Relaxed structures from a DFT study of Sb on Zn's site in Zn2SnO4 (P4122)

They can include metastable forms and reference structures, such as a clean host or a free molecule. Learned potentials proposed many of the starting structures, and made any amorphous part.

A periodic cell (O160SbSn40Zn79, charge +3), relaxed in r2SCAN:
280
Lattice="6.133 12.266 -8.6148 6.133 12.266 8.6148 12.266 -6.133 -8.6148" pbc="T T T"
Zn 16.896 6.052 -15.105
O 18.373 7.688 -15.045
O 16.8 3.178 -13.012
O 16.843 6.054 -12.999
O 16.819 9.338 -13.02
Sn 15.31 4.682 -12.919
O 13.835 6.073 -12.871
Zn 18.331 10.964 -12.905
O 13.841 9.336 -12.835
Zn 16.795 7.672 -11.846
O 15.193 4.542 -10.856
O 18.457 10.672 -10.864
Zn 13.634 -0.001 -10.775
Sn 13.689 3.055 -10.767
O 12.321 4.558 -10.826
Zn 13.631 6.121 -10.767
O 18.475 7.677 -10.77
Sn 13.686 9.193 -10.762
O 12.317 10.7 -10.808
O 15.188 10.681 -10.846
Zn 19.766 12.266 -10.767
O 12.316 1.556 -10.711
O 15.185 1.563 -10.68
O 12.321 7.692 -10.714
O 15.187 7.706 -10.689
Sn 19.816 9.195 -10.679
O 18.449 13.812 -10.731
O 21.317 13.817 -10.701
Zn 10.703 4.569 -9.696
Zn 16.818 4.562 -9.686
Zn 10.699 10.693 -9.693
Zn 16.824 10.705 -9.687
Zn 12.224 -4.768 -8.742
O 13.822 0.053 -8.668
O 13.838 2.915 -8.696
O 13.838 6.178 -8.678
O 13.847 9.049 -8.698
O 7.71 9.054 -8.694
O 13.817 12.322 -8.651
O 19.961 12.302 -8.692
O 19.968 15.172 -8.709
Zn 12.254 1.38 -8.618
Sn 15.325 1.426 -8.613
O 10.698 6.184 -8.56
O 16.839 6.185 -8.575
Zn 12.272 7.486 -8.619
Zn 18.384 7.501 -8.574
Sn 9.201 7.554 -8.619
Sn 15.332 7.555 -8.618
O 7.674 12.345 -8.615
O 16.826 12.319 -8.571
Zn 12.269 13.636 -8.611
Zn 18.392 13.639 -8.618
Sn 15.325 13.695 -8.613
Sn 21.459 13.684 -8.626
O 10.691 0.042 -8.544
O 10.687 2.917 -8.533
O 16.836 9.047 -8.544
O 10.683 9.061 -8.529
O 10.672 12.326 -8.514
O 16.809 15.188 -8.536
Zn 13.804 -1.547 -7.57
Zn 19.932 16.818 -7.554
Zn 7.688 4.565 -7.547
Zn 13.814 4.565 -7.544
Zn 7.677 10.668 -7.543
Zn 13.842 10.688 -7.545
Zn 19.956 10.727 -7.506
O 15.474 7.706 -6.552
O 21.596 13.824 -6.555
O 9.369 -4.57 -6.54
Sn 10.743 -3.01 -6.47
Zn 10.867 0.017 -6.46
O 12.199 1.549 -6.507
O 9.329 1.573 -6.549
O 15.48 1.556 -6.539
Sn 10.824 3.061 -6.462
Zn 10.881 6.11 -6.466
Zn 17.005 6.129 -6.456
O 6.073 7.694 -6.518
O 9.332 7.713 -6.544
O 12.211 7.672 -6.523
O 18.331 7.694 -6.503
Sn 4.685 9.172 -6.473
Sn 10.846 9.165 -6.472
Sn 16.964 9.199 -6.463
Zn 10.956 12.204 -6.466
Zn 17.014 12.263 -6.464
O 9.22 13.839 -6.5
O 12.155 13.826 -6.493
O 15.461 13.841 -6.546
O 18.334 13.824 -6.524
Sn 16.966 15.328 -6.465
Sn 10.894 15.394 -6.462
Zn 17.024 18.396 -6.465
O 9.295 -1.55 -6.371
O 12.21 -1.618 -6.381
O 9.329 4.549 -6.377
O 15.462 4.545 -6.381
O 12.204 4.551 -6.407
O 6.056 10.706 -6.391
O 9.337 10.689 -6.357
O 12.222 10.665 -6.399
O 15.471 10.684 -6.381
O 18.332 10.702 -6.407
O 15.477 16.821 -6.378
O 18.337 16.828 -6.409
O 21.583 16.795 -6.38
O 12.238 16.873 -6.403
Zn 7.686 1.56 -5.388
Zn 13.824 1.561 -5.399
Zn 7.69 7.668 -5.397
Zn 13.83 7.676 -5.393
Sb 7.678 13.814 -5.381
Zn 13.835 13.821 -5.38
Zn 19.949 13.813 -5.39
Zn 19.93 19.956 -5.37
O 10.66 -0.041 -4.362
O 4.556 3.207 -4.391
O 10.676 3.202 -4.392
O 16.819 3.208 -4.393
O 4.563 6.066 -4.362
O 10.69 6.06 -4.365
O 16.823 6.063 -4.363
O 10.717 9.298 -4.391
O 16.819 9.342 -4.394
O 10.65 12.213 -4.379
O 16.823 12.206 -4.363
O 10.632 15.442 -4.408
O 16.817 15.467 -4.396
O 16.841 18.34 -4.366
O 10.742 18.367 -4.369
Zn 6.116 -1.375 -4.298
Sn 9.165 -1.419 -4.29
O 13.826 -0.111 -4.273
Sn 9.186 4.691 -4.308
Zn 12.259 4.748 -4.312
Sn 15.322 4.693 -4.31
Zn 6.129 4.755 -4.309
O 13.825 6.066 -4.251
Sn 9.257 10.745 -4.294
Zn 6.052 10.761 -4.285
Sn 15.33 10.828 -4.31
Zn 12.286 10.869 -4.307
Zn 18.39 10.899 -4.316
O 7.686 12.241 -4.335
O 13.819 12.2 -4.262
O 19.963 12.201 -4.251
O 7.705 15.356 -4.263
Sn 9.26 17.026 -4.304
Sn 15.343 16.967 -4.308
Zn 18.394 17.017 -4.309
Zn 12.313 17.053 -4.298
O 7.673 -0.049 -4.238
O 7.693 3.202 -4.218
O 13.843 3.186 -4.228
O 7.693 6.078 -4.244
O 13.846 9.328 -4.226
O 19.971 9.34 -4.237
O 7.695 9.372 -4.228
O 13.828 15.478 -4.236
O 19.966 15.458 -4.224
O 13.855 18.354 -4.249
Zn 4.589 1.562 -3.258
Zn 16.819 7.689 -3.268
Zn 10.678 1.586 -3.216
Zn 10.718 7.645 -3.215
Zn 4.557 7.66 -3.219
Zn 10.721 13.811 -3.194
Zn 16.84 13.826 -3.239
Zn 10.72 19.995 -3.217
Zn 16.84 19.954 -3.235
O 9.026 10.733 -2.254
O 9.044 16.766 -2.278
Sn 13.687 3.053 -2.162
O 2.919 4.54 -2.233
O 15.185 4.542 -2.236
O 6.176 4.563 -2.197
O 9.044 4.552 -2.234
O 12.317 4.554 -2.211
Zn 7.502 6.124 -2.152
Zn 13.633 6.117 -2.158
Sn 13.699 9.191 -2.159
Sn 19.818 9.204 -2.181
O 6.191 10.706 -2.229
O 12.314 10.69 -2.223
O 15.187 10.683 -2.236
O 18.448 10.695 -2.203
Zn 13.644 12.26 -2.155
Sn 13.702 15.327 -2.16
O 12.317 16.825 -2.227
O 15.188 16.817 -2.241
Zn 13.652 18.398 -2.151
Sn 13.7 21.463 -2.153
Zn 7.493 0 -2.14
O 2.913 1.57 -2.111
O 6.164 1.568 -2.072
O 9.035 1.571 -2.064
Sn 7.55 3.064 -2.149
O 6.184 7.7 -2.102
O 9.062 7.733 -2.077
O 12.33 7.689 -2.088
O 15.203 7.707 -2.069
O 18.456 7.691 -2.145
Sn 7.558 9.187 -2.141
O 9.023 13.827 -2.074
O 12.323 13.827 -2.102
O 15.189 13.835 -2.078
O 12.329 19.963 -2.094
O 15.196 19.983 -2.068
Zn 7.489 12.227 -2.022
Zn 4.561 4.589 -1.09
Zn 10.698 4.574 -1.084
Zn 16.829 4.559 -1.089
Zn 10.719 10.702 -1.067
Zn 16.83 10.72 -1.091
Zn 10.731 16.83 -1.065
Sn 3.061 1.417 -0.087
O 1.558 2.891 -0.08
O 7.684 2.92 -0.071
O 7.698 6.204 -0.064
O 13.835 6.18 -0.051
O 7.713 9.075 -0.086
O 13.861 9.064 -0.082
O 13.827 12.322 -0.067
O 13.834 15.187 -0.092
O 13.829 18.452 -0.058
O 10.695 6.192 0.046
Zn 6.13 7.511 0
Zn 12.264 7.502 0
Sn 9.202 7.572 -0.002
Sn 15.318 7.558 -0.014
O 7.694 12.327 -0.008
O 10.7 12.319 0.046
Zn 12.271 13.641 0.004
Sn 9.207 13.689 0.024
Sn 15.329 13.697 -0.006
O 7.703 15.182 -0.04
O 10.695 18.448 0.041
Zn 12.266 19.765 -0.005
O 4.498 2.911 0.128
O 4.559 6.178 0.07
O 16.84 6.194 0.073
O 4.553 9.049 0.08
O 16.861 9.028 0.103
O 10.69 9.064 0.079
O 10.676 15.189 0.078
O 10.679 21.321 0.077
Zn 7.737 4.588 1.056
Zn 7.688 10.692 1.119
Zn 13.784 10.72 1.062
Zn 4.788 6.172 2.147
O 6.088 7.72 2.093
O 9.342 7.71 2.065
O 12.212 7.702 2.09
O 9.345 13.839 2.081
O 12.204 13.829 2.093
Zn 10.884 18.387 2.148
Sn 4.695 9.205 2.15
Sn 10.831 9.197 2.156
O 6.062 10.705 2.209
O 9.341 10.686 2.24
O 12.2 10.699 2.214
Zn 10.889 12.264 2.162
Sn 10.836 15.332 2.156
O 9.341 16.82 2.234
O 12.206 16.832 2.201
O 3.174 4.497 2.256
Zn 7.704 7.699 3.229
Zn 7.691 13.817 3.225
O 10.689 9.339 4.228
Sn 9.198 10.829 4.309
Zn 6.126 10.886 4.303
O 7.695 12.199 4.349
O 10.695 12.205 4.256
Sn 9.197 16.961 4.303
O 7.709 9.342 4.396
O 6.189 10.7 6.419
O 9.049 10.707 6.39
Zn 7.499 12.251 6.422

A periodic cell (O160SbSn40Zn79, charge +1), relaxed in r2SCAN:
280
Lattice="6.133 12.266 -8.6148 6.133 12.266 8.6148 12.266 -6.133 -8.6148" pbc="T T T"
O 18.228 7.662 -15.162
Zn 16.919 6.079 -15.099
O 16.811 3.19 -13.002
O 16.833 6.062 -12.976
O 16.811 9.33 -13.023
Sn 15.319 4.692 -12.915
O 13.83 6.072 -12.863
Zn 18.378 10.932 -12.905
O 13.844 9.336 -12.838
O 19.928 9.441 -12.754
Zn 16.825 7.685 -11.835
Zn 13.64 -0.001 -10.77
Sn 13.692 3.057 -10.764
O 15.188 4.547 -10.848
O 12.323 4.56 -10.822
Zn 13.636 6.126 -10.763
Sn 13.697 9.193 -10.768
O 12.331 10.694 -10.831
O 15.194 10.681 -10.849
O 18.445 10.73 -10.795
Zn 19.781 12.287 -10.767
O 12.32 1.559 -10.713
O 15.188 1.569 -10.679
O 12.323 7.696 -10.715
O 15.193 7.705 -10.683
O 18.473 7.712 -10.729
Sn 19.82 9.249 -10.68
O 18.457 13.837 -10.718
O 21.33 13.848 -10.691
Zn 10.703 4.574 -9.697
Zn 16.823 4.564 -9.678
Zn 10.713 10.682 -9.714
Zn 16.824 10.716 -9.674
Zn 12.241 -4.765 -8.674
O 13.828 0.052 -8.665
O 13.84 2.919 -8.695
O 13.834 6.186 -8.67
O 7.711 9.057 -8.699
O 13.844 9.056 -8.699
O 13.846 12.32 -8.671
O 19.969 12.327 -8.669
O 19.978 15.191 -8.704
O 10.698 0.051 -8.556
Zn 12.263 1.375 -8.618
Sn 15.328 1.428 -8.61
O 10.7 6.187 -8.563
O 16.834 6.191 -8.564
Zn 12.268 7.501 -8.617
Zn 18.39 7.509 -8.597
Sn 9.2 7.558 -8.62
Sn 15.33 7.563 -8.611
O 7.709 12.342 -8.647
O 10.732 12.305 -8.598
O 16.837 12.33 -8.553
Zn 12.289 13.634 -8.622
Zn 18.401 13.645 -8.614
Sn 15.34 13.704 -8.617
Sn 21.468 13.7 -8.621
O 10.687 2.923 -8.537
O 10.686 9.056 -8.534
O 16.824 9.056 -8.531
O 16.825 15.198 -8.532
Zn 13.816 -1.563 -7.553
Zn 19.942 16.833 -7.551
Zn 7.689 4.567 -7.546
Zn 13.818 4.568 -7.544
Zn 7.684 10.691 -7.549
Zn 13.829 10.701 -7.547
Zn 19.96 10.734 -7.512
O 9.301 -4.555 -6.56
O 9.472 13.785 -6.631
Sn 10.746 -3.038 -6.486
Zn 10.893 0.004 -6.464
O 9.34 1.573 -6.549
O 12.206 1.56 -6.517
O 15.476 1.567 -6.54
Sn 10.831 3.064 -6.468
Zn 10.887 6.125 -6.465
Zn 17.018 6.133 -6.458
O 6.076 7.698 -6.515
O 9.338 7.706 -6.549
O 12.208 7.691 -6.522
O 15.473 7.709 -6.544
O 18.337 7.699 -6.508
Sn 4.699 9.188 -6.463
Sn 10.835 9.185 -6.469
Sn 16.965 9.201 -6.459
Zn 10.945 12.246 -6.487
Zn 17.023 12.271 -6.458
O 12.238 13.838 -6.521
O 15.481 13.845 -6.545
O 18.346 13.834 -6.515
O 21.607 13.841 -6.548
Sn 16.972 15.333 -6.462
Sn 10.89 15.356 -6.487
Zn 17.021 18.396 -6.461
O 9.305 -1.552 -6.376
O 12.198 -1.61 -6.407
O 9.335 4.55 -6.384
O 12.206 4.56 -6.411
O 15.468 4.552 -6.381
O 6.066 10.704 -6.399
O 9.329 10.676 -6.358
O 12.21 10.688 -6.406
O 15.469 10.687 -6.38
O 18.336 10.704 -6.402
O 15.476 16.82 -6.376
O 18.343 16.834 -6.403
O 21.592 16.81 -6.376
O 12.228 16.858 -6.404
Zn 7.696 1.553 -5.393
Zn 13.825 1.569 -5.391
Zn 7.696 7.672 -5.394
Zn 13.825 7.686 -5.393
Sb 7.692 13.823 -5.392
Zn 13.847 13.824 -5.385
Zn 19.962 13.819 -5.389
Zn 19.93 19.955 -5.374
O 10.691 -0.057 -4.366
O 4.558 3.208 -4.392
O 10.687 3.202 -4.398
O 16.82 3.211 -4.392
O 4.566 6.07 -4.36
O 10.696 6.064 -4.367
O 16.83 6.072 -4.361
O 10.708 9.306 -4.391
O 16.819 9.343 -4.39
O 10.659 12.2 -4.363
O 16.826 12.206 -4.359
O 10.652 15.452 -4.409
O 16.821 15.471 -4.391
O 16.835 18.339 -4.36
O 10.729 18.353 -4.365
Zn 6.131 -1.378 -4.309
Sn 9.188 -1.429 -4.297
O 7.695 -0.057 -4.25
O 13.839 -0.045 -4.255
Sn 9.195 4.691 -4.314
Sn 15.326 4.702 -4.311
Zn 6.134 4.755 -4.31
Zn 12.264 4.753 -4.313
O 7.7 6.069 -4.253
O 13.827 6.075 -4.258
Zn 6.079 10.793 -4.276
Sn 9.227 10.755 -4.282
Sn 15.326 10.832 -4.31
Zn 12.265 10.894 -4.308
Zn 18.394 10.895 -4.307
O 13.824 12.207 -4.257
O 19.965 12.205 -4.254
Sn 9.229 17.012 -4.285
Zn 12.283 17.02 -4.303
Sn 15.336 16.966 -4.307
Zn 18.395 17.02 -4.304
O 7.71 3.199 -4.229
O 13.842 3.207 -4.228
O 7.707 9.312 -4.209
O 13.838 9.338 -4.233
O 19.974 9.34 -4.228
O 7.663 12.118 -4.21
O 13.84 15.473 -4.226
O 19.975 15.464 -4.22
O 13.839 18.342 -4.25
Zn 4.594 1.56 -3.254
Zn 10.708 1.569 -3.234
Zn 4.567 7.668 -3.216
Zn 10.705 7.657 -3.217
Zn 16.834 7.695 -3.246
Zn 10.709 13.816 -3.214
Zn 16.842 13.827 -3.237
Zn 10.716 19.976 -3.232
Zn 16.843 19.958 -3.236
Zn 7.509 -0.002 -2.153
Sn 7.568 3.064 -2.159
Sn 13.697 3.07 -2.158
O 2.922 4.552 -2.237
O 6.193 4.564 -2.213
O 9.059 4.553 -2.242
O 12.32 4.565 -2.214
O 15.189 4.557 -2.241
Zn 7.509 6.125 -2.154
Zn 13.633 6.129 -2.163
Sn 13.688 9.199 -2.168
Sn 19.827 9.202 -2.162
O 6.184 10.685 -2.19
O 9.052 10.68 -2.223
O 12.314 10.7 -2.217
O 15.184 10.688 -2.241
O 18.456 10.697 -2.203
Zn 13.642 12.263 -2.155
Sn 13.703 15.328 -2.156
O 9.075 16.835 -2.219
O 12.325 16.826 -2.215
O 15.192 16.818 -2.238
Zn 13.645 18.397 -2.154
Sn 13.7 21.46 -2.157
O 2.925 1.575 -2.117
O 6.194 1.565 -2.103
O 9.063 1.575 -2.072
O 6.184 7.688 -2.09
O 9.059 7.705 -2.063
O 12.321 7.696 -2.098
O 15.187 7.713 -2.083
O 18.457 7.696 -2.112
Sn 7.558 9.181 -2.135
Zn 7.491 12.243 -2.081
O 12.322 13.83 -2.102
O 15.193 13.839 -2.073
O 9.034 13.859 -2.068
O 12.325 19.963 -2.098
O 15.196 19.977 -2.072
Zn 4.575 4.586 -1.092
Zn 10.704 4.576 -1.085
Zn 16.831 4.57 -1.09
Zn 10.713 10.7 -1.066
Zn 16.829 10.716 -1.092
Zn 10.729 16.842 -1.061
Sn 3.118 1.417 -0.086
O 1.594 2.898 -0.081
O 7.714 2.926 -0.087
O 7.697 6.19 -0.055
O 13.822 6.186 -0.062
O 7.711 9.054 -0.073
O 13.835 9.062 -0.096
O 13.83 12.324 -0.062
O 13.841 15.188 -0.088
O 13.832 18.453 -0.058
O 16.817 6.19 0.042
Zn 6.131 7.503 0.008
Zn 12.259 7.509 0
Sn 9.201 7.559 0.008
Sn 15.312 7.562 -0.021
O 7.697 12.329 -0.034
O 10.7 12.323 0.05
Zn 12.269 13.641 0.002
Sn 9.206 13.696 0.009
Sn 15.333 13.696 -0.003
O 7.711 15.194 -0.033
Zn 12.27 19.772 -0.001
O 4.574 2.937 0.061
O 4.561 6.184 0.064
O 10.698 6.187 0.054
O 4.551 9.053 0.086
O 10.685 9.057 0.085
O 16.807 9.057 0.069
O 10.689 15.19 0.084
O 10.704 18.462 0.058
O 10.688 21.329 0.084
Zn 7.715 4.575 1.067
Zn 7.688 10.698 1.088
Zn 13.799 10.708 1.061
O 6.077 7.706 2.101
O 9.337 7.706 2.074
O 12.199 7.697 2.098
O 9.345 13.841 2.075
O 12.208 13.829 2.098
Zn 4.765 6.146 2.153
Sn 4.698 9.201 2.153
Sn 10.826 9.195 2.155
O 6.069 10.702 2.206
O 9.336 10.687 2.236
O 12.2 10.696 2.206
Zn 10.89 12.265 2.155
Sn 10.839 15.333 2.156
O 9.344 16.822 2.238
O 12.209 16.832 2.204
Zn 10.89 18.396 2.155
O 3.191 4.51 2.253
Zn 7.694 7.688 3.229
Zn 7.695 13.821 3.226
O 10.685 9.339 4.224
Sn 9.196 10.832 4.305
Zn 6.13 10.889 4.305
O 10.699 12.202 4.25
Sn 9.199 16.963 4.305
O 7.708 9.338 4.39
O 7.695 12.205 4.357
O 6.192 10.697 6.412
O 9.053 10.693 6.379
Zn 7.502 12.256 6.45

A periodic cell (O160SbSn40Zn79, charge +2, atomic moments summing to 0.8 μB), relaxed in r2SCAN:
280
Lattice="6.133 12.266 -8.6148 6.133 12.266 8.6148 12.266 -6.133 -8.6148" pbc="T T T"
Zn 16.919 6.071 -15.099
O 18.312 7.676 -15.103
O 16.807 3.187 -13.006
O 16.837 6.06 -12.987
O 16.816 9.332 -13.019
Sn 15.314 4.689 -12.917
O 13.832 6.074 -12.867
Zn 18.354 10.942 -12.906
O 13.842 9.336 -12.836
O 19.946 9.338 -12.815
Zn 16.815 7.676 -11.834
O 15.191 4.546 -10.851
Zn 13.637 -0.001 -10.772
Sn 13.691 3.058 -10.766
O 12.321 4.56 -10.823
Zn 13.633 6.124 -10.765
Sn 13.691 9.193 -10.765
O 12.323 10.698 -10.818
O 15.19 10.682 -10.847
O 18.452 10.699 -10.831
Zn 19.772 12.276 -10.766
O 12.318 1.558 -10.712
O 15.186 1.567 -10.679
O 12.322 7.693 -10.714
O 15.189 7.707 -10.685
O 18.476 7.692 -10.742
Sn 19.819 9.218 -10.68
O 18.452 13.824 -10.723
O 21.322 13.832 -10.695
Zn 10.702 4.572 -9.696
Zn 16.822 4.564 -9.682
Zn 10.705 10.692 -9.701
Zn 16.825 10.71 -9.683
Zn 12.234 -4.763 -8.713
O 13.825 0.052 -8.666
O 13.839 2.917 -8.695
O 13.835 6.183 -8.674
O 7.709 9.056 -8.697
O 13.844 9.053 -8.698
O 13.829 12.322 -8.66
O 19.964 12.317 -8.679
O 19.972 15.183 -8.705
Zn 12.259 1.377 -8.617
Sn 15.326 1.427 -8.611
O 10.698 6.186 -8.562
O 16.835 6.188 -8.568
Zn 12.269 7.495 -8.618
Zn 18.387 7.503 -8.582
Sn 9.2 7.557 -8.619
Sn 15.331 7.559 -8.614
O 7.69 12.343 -8.638
O 16.831 12.325 -8.563
Zn 12.277 13.634 -8.615
Zn 18.396 13.643 -8.615
Sn 15.331 13.699 -8.614
Sn 21.464 13.694 -8.622
O 10.695 0.046 -8.549
O 10.688 2.92 -8.534
O 10.684 9.059 -8.531
O 16.829 9.052 -8.537
O 10.697 12.317 -8.548
O 16.816 15.194 -8.534
Zn 13.811 -1.556 -7.56
Zn 19.939 16.827 -7.551
Zn 7.688 4.567 -7.546
Zn 13.815 4.567 -7.544
Zn 7.68 10.683 -7.548
Zn 13.832 10.695 -7.546
Zn 19.959 10.731 -7.51
O 9.337 13.813 -6.563
O 21.601 13.835 -6.551
O 9.341 -4.565 -6.548
Sn 10.751 -3.027 -6.474
Zn 10.884 0.008 -6.46
O 9.336 1.571 -6.548
O 12.203 1.555 -6.511
O 15.477 1.561 -6.539
Sn 10.827 3.062 -6.463
Zn 10.882 6.116 -6.466
Zn 17.01 6.131 -6.456
O 6.074 7.697 -6.516
O 9.334 7.709 -6.546
O 12.208 7.68 -6.522
O 15.472 7.709 -6.547
O 18.331 7.697 -6.504
Sn 4.692 9.183 -6.468
Sn 10.839 9.175 -6.47
Sn 16.964 9.202 -6.461
Zn 10.941 12.22 -6.472
Zn 17.018 12.267 -6.461
O 12.186 13.827 -6.504
O 15.468 13.844 -6.545
O 18.338 13.829 -6.519
Sn 16.968 15.332 -6.463
Sn 10.883 15.372 -6.472
Zn 17.023 18.397 -6.462
O 9.304 -1.556 -6.373
O 12.205 -1.612 -6.393
O 9.331 4.55 -6.379
O 15.463 4.548 -6.381
O 12.204 4.556 -6.408
O 6.062 10.706 -6.395
O 9.333 10.682 -6.359
O 12.214 10.675 -6.402
O 15.468 10.686 -6.38
O 18.334 10.704 -6.405
O 15.475 16.821 -6.377
O 18.34 16.832 -6.406
O 21.59 16.806 -6.377
O 12.23 16.86 -6.402
Zn 7.693 1.556 -5.39
Zn 13.824 1.563 -5.394
Zn 7.691 7.672 -5.394
Zn 13.826 7.681 -5.392
Sb 7.69 13.824 -5.381
Zn 13.836 13.82 -5.385
Zn 19.955 13.818 -5.389
Zn 19.933 19.956 -5.372
O 10.676 -0.05 -4.362
O 4.558 3.209 -4.391
O 10.682 3.202 -4.393
O 16.818 3.208 -4.391
O 4.565 6.07 -4.361
O 10.692 6.063 -4.365
O 16.826 6.068 -4.361
O 10.709 9.302 -4.39
O 16.818 9.344 -4.392
O 10.656 12.203 -4.369
O 16.823 12.208 -4.361
O 10.639 15.444 -4.406
O 16.819 15.47 -4.393
O 16.837 18.34 -4.363
O 10.732 18.356 -4.366
Zn 6.124 -1.377 -4.303
Sn 9.179 -1.426 -4.294
O 13.83 -0.081 -4.263
Sn 9.191 4.692 -4.309
Sn 15.324 4.698 -4.311
Zn 6.131 4.756 -4.309
Zn 12.261 4.752 -4.312
O 13.825 6.07 -4.253
Zn 6.068 10.786 -4.281
Sn 9.238 10.752 -4.29
Sn 15.328 10.832 -4.31
Zn 12.275 10.88 -4.307
Zn 18.391 10.899 -4.312
O 7.674 12.18 -4.274
O 13.82 12.203 -4.258
O 19.963 12.205 -4.252
Sn 9.24 17.014 -4.294
Zn 12.295 17.029 -4.298
Sn 15.337 16.966 -4.307
Zn 18.394 17.02 -4.306
O 7.685 -0.054 -4.245
O 7.701 3.201 -4.222
O 13.841 3.197 -4.226
O 7.696 6.075 -4.247
O 7.698 9.344 -4.217
O 13.841 9.333 -4.228
O 19.972 9.341 -4.234
O 13.833 15.473 -4.231
O 19.97 15.463 -4.222
O 13.842 18.345 -4.25
Zn 4.591 1.562 -3.255
Zn 16.825 7.693 -3.258
Zn 10.69 1.576 -3.222
Zn 4.561 7.666 -3.218
Zn 10.71 7.653 -3.216
Zn 10.714 13.81 -3.203
Zn 16.841 13.827 -3.237
Zn 10.717 19.982 -3.225
Zn 16.84 19.955 -3.234
Sn 7.558 3.064 -2.152
Sn 13.691 3.062 -2.158
O 2.921 4.547 -2.235
O 6.184 4.564 -2.203
O 9.051 4.553 -2.236
O 12.318 4.561 -2.212
O 15.186 4.551 -2.238
Zn 7.505 6.125 -2.152
Zn 13.633 6.124 -2.159
Sn 13.694 9.194 -2.161
Sn 19.823 9.205 -2.173
O 6.19 10.699 -2.211
O 9.038 10.708 -2.239
O 12.314 10.694 -2.218
O 15.185 10.686 -2.237
O 18.451 10.697 -2.204
Zn 13.642 12.261 -2.154
Sn 13.702 15.327 -2.157
O 9.058 16.8 -2.247
O 12.32 16.824 -2.219
O 15.189 16.818 -2.239
Zn 13.646 18.397 -2.152
Sn 13.699 21.462 -2.155
Zn 7.501 -0.001 -2.147
O 2.92 1.574 -2.112
O 6.178 1.566 -2.086
O 9.048 1.574 -2.067
O 6.183 7.695 -2.095
O 9.059 7.72 -2.07
O 12.325 7.693 -2.092
O 15.195 7.71 -2.074
O 18.456 7.696 -2.132
Sn 7.558 9.186 -2.137
Zn 7.497 12.235 -2.051
O 9.03 13.842 -2.069
O 12.322 13.828 -2.101
O 15.191 13.837 -2.075
O 12.325 19.963 -2.096
O 15.194 19.979 -2.07
Zn 4.567 4.586 -1.089
Zn 10.7 4.576 -1.084
Zn 16.83 4.568 -1.089
Zn 10.715 10.702 -1.066
Zn 16.83 10.718 -1.09
Zn 10.728 16.836 -1.063
Sn 3.084 1.42 -0.083
O 1.574 2.896 -0.083
O 7.696 2.922 -0.076
O 7.697 6.197 -0.057
O 13.83 6.184 -0.055
O 7.711 9.066 -0.078
O 13.85 9.063 -0.087
O 13.828 12.323 -0.063
O 13.838 15.187 -0.089
O 13.829 18.453 -0.057
Zn 6.13 7.507 0.005
Zn 12.262 7.506 0
Sn 9.2 7.566 0.003
Sn 15.317 7.56 -0.015
O 7.697 12.327 -0.018
O 10.7 12.321 0.049
Zn 12.27 13.641 0.004
Sn 9.206 13.693 0.019
Sn 15.331 13.696 -0.004
O 7.708 15.189 -0.036
O 10.699 18.456 0.049
Zn 12.267 19.77 -0.002
O 4.533 2.923 0.098
O 4.56 6.181 0.068
O 10.696 6.191 0.051
O 16.832 6.195 0.061
O 16.838 9.041 0.089
O 4.551 9.051 0.084
O 10.688 9.061 0.083
O 10.682 15.19 0.082
O 10.683 21.327 0.08
Zn 7.722 4.582 1.064
Zn 7.689 10.695 1.11
Zn 13.795 10.714 1.063
O 6.081 7.712 2.098
O 9.34 7.708 2.07
O 12.207 7.699 2.094
O 9.346 13.841 2.08
O 12.207 13.83 2.097
Zn 4.776 6.156 2.151
Sn 4.695 9.203 2.153
Sn 10.83 9.197 2.157
O 6.064 10.703 2.21
O 9.34 10.686 2.24
O 12.202 10.698 2.211
Zn 10.891 12.265 2.16
Sn 10.837 15.333 2.156
O 9.343 16.823 2.237
O 12.207 16.834 2.203
Zn 10.888 18.394 2.151
O 3.181 4.504 2.256
Zn 7.698 7.692 3.23
Zn 7.692 13.819 3.226
O 10.688 9.338 4.227
Sn 9.198 10.83 4.309
Zn 6.128 10.887 4.305
O 10.698 12.204 4.254
Sn 9.197 16.965 4.304
O 7.709 9.339 4.393
O 7.695 12.201 4.354
O 6.189 10.698 6.415
O 9.051 10.699 6.385
Zn 7.5 12.254 6.435
